Relaxed structures from a DFT study of these cases:
- the reaction OH* + Hacac → acac* + H2O (Hacac = acetylacetone (enol)) on amorphous WO3 with 4.1 OH per nm² (a model of tungsten's native oxide)
- the reaction Hacac → acac* + H* (by O-H scission; Hacac = acetylacetone (enol)) on amorphous WO3 with 4.1 OH per nm² (a model of tungsten's native oxide)
- acetylacetone (enol) adsorbed on amorphous WO3 with 4.1 OH per nm² (a model of tungsten's native oxide)

They can include metastable forms and reference structures, such as a clean host or a free molecule. Learned potentials proposed many of the starting structures, and made any amorphous part.

A slab (C5H14O77W24), relaxed in r2SCAN+rVV10 with the first 41 atoms held:
120
Lattice="13 0 0 -6.5 11.2583 0 0 0 32.5" pbc="T T F"
O 9.265 6.312 6
O 4.03 7.802 6.834
O 5.082 1.396 6.901
O 6.802 7.093 6.996
W 8.525 6.497 7.505
O 9.619 2.319 7.848
W 5.19 7.299 7.954
O -4.59 11.031 8.09
O 8.461 4.839 8.161
O -3.351 7.589 8.39
W 5.209 1.922 8.495
O -0.436 8.037 8.542
O 4.078 3.421 8.591
O 6.772 2.964 8.651
O 0 2.267 8.779
O 4.562 5.848 8.786
O 1.914 5.646 9.039
W 8.707 3.062 9.056
O 5.324 8.605 9.173
O 6.236 0.538 9.312
O -2.498 9.728 9.434
O 3.776 1.086 9.534
O 7.17 6.813 9.628
W -1.751 8.041 9.59
W 3.144 4.679 9.686
W -3.952 10.958 9.659
O -5.116 9.355 10.006
O -2.032 6.262 10.066
O 8.383 1.628 10.191
O 9.856 3.882 10.182
O 2.038 3.284 10.321
W 0.402 2.379 10.408
O 1.269 0.734 10.642
W 6.707 8.163 10.662
O -0.513 4.042 10.75
W 7.045 0.512 11.014
O 11.819 1.503 11.228
O 2.555 7.682 11.188
O 1.342 10.29 11.179
O 3.686 5.254 11.292
O -0.996 8.367 11.286
O 5.687 9.832 11.321
W -1.933 4.935 11.451
O 5.278 7.287 11.635
O 5.366 0.176 11.733
O -3.507 10.404 11.779
O 9.239 5.733 12.034
O 7.748 7.883 12.197
W 5.128 11.236 12.226
O -1.008 6.11 12.442
W 3.583 7.034 12.361
O 7.249 1.634 12.521
O 3.252 1.703 12.618
O 3.475 10.963 12.723
O 10.636 3.737 12.773
W 3.886 0.16 12.939
O 0.639 2.831 12.864
W -0.713 8.16 13.174
O 1.003 8.664 13.333
W 8.74 6.806 13.367
O -2.716 7.685 13.435
O 2.382 6.007 13.48
O 3.603 8.448 13.558
O -1.377 9.694 13.66
O 6.127 11.212 13.675
O 4.659 5.844 14.116
O 7.254 5.872 14.059
O 5.293 0.917 14.248
O 8.62 2.902 14.305
O 6.064 3.487 14.345
W 6.787 1.899 14.352
W 2.418 9.77 14.424
O 1.422 11.227 14.429
W 0.714 3.257 14.544
O -3.733 10.927 14.509
O 9.689 5.456 14.65
O 10.944 1.763 14.658
O 2.598 3.496 14.735
W 10.145 3.705 14.695
O -0.909 4.075 14.786
O -0.571 7.168 14.836
O 8.186 8.218 14.835
H -1.382 6.675 15.035
W 3.099 5.3 15.11
O 3.968 10.459 15.342
H 0.489 5.811 15.388
O 0.424 1.783 15.504
O 1.109 5.057 15.531
W 6.104 5.452 15.481
W -4.667 9.82 15.603
W 11.757 0.503 15.665
O 1.823 8.93 15.803
O 6.708 10.493 16.126
O 7.134 1.819 16.183
O 4.451 4.654 16.195
H 2.316 7.529 16.177
O 2.895 6.716 16.257
O 6.103 6.925 16.322
O 10.134 3.483 16.54
H -0.622 10.232 16.514
H 7.278 3.486 16.603
O 7.186 4.472 16.613
H 7.572 1.081 16.776
O -3.735 9.609 17.009
H 10.492 2.731 17.052
O 11.318 1.064 17.224
O 8.137 0.072 17.646
C -0.574 10.438 17.59
H 5.514 0.179 17.738
C 0.858 10.391 18.009
H -1.186 9.702 18.104
H 3.093 10.754 18.151
O 3.593 10 18.573
C 1.354 9.288 18.74
H 3.886 7.375 18.783
C 2.705 9.108 18.945
H 0.671 8.509 19.046
C 3.294 7.888 19.546
H 2.528 7.214 19.918
H 3.976 8.164 20.352
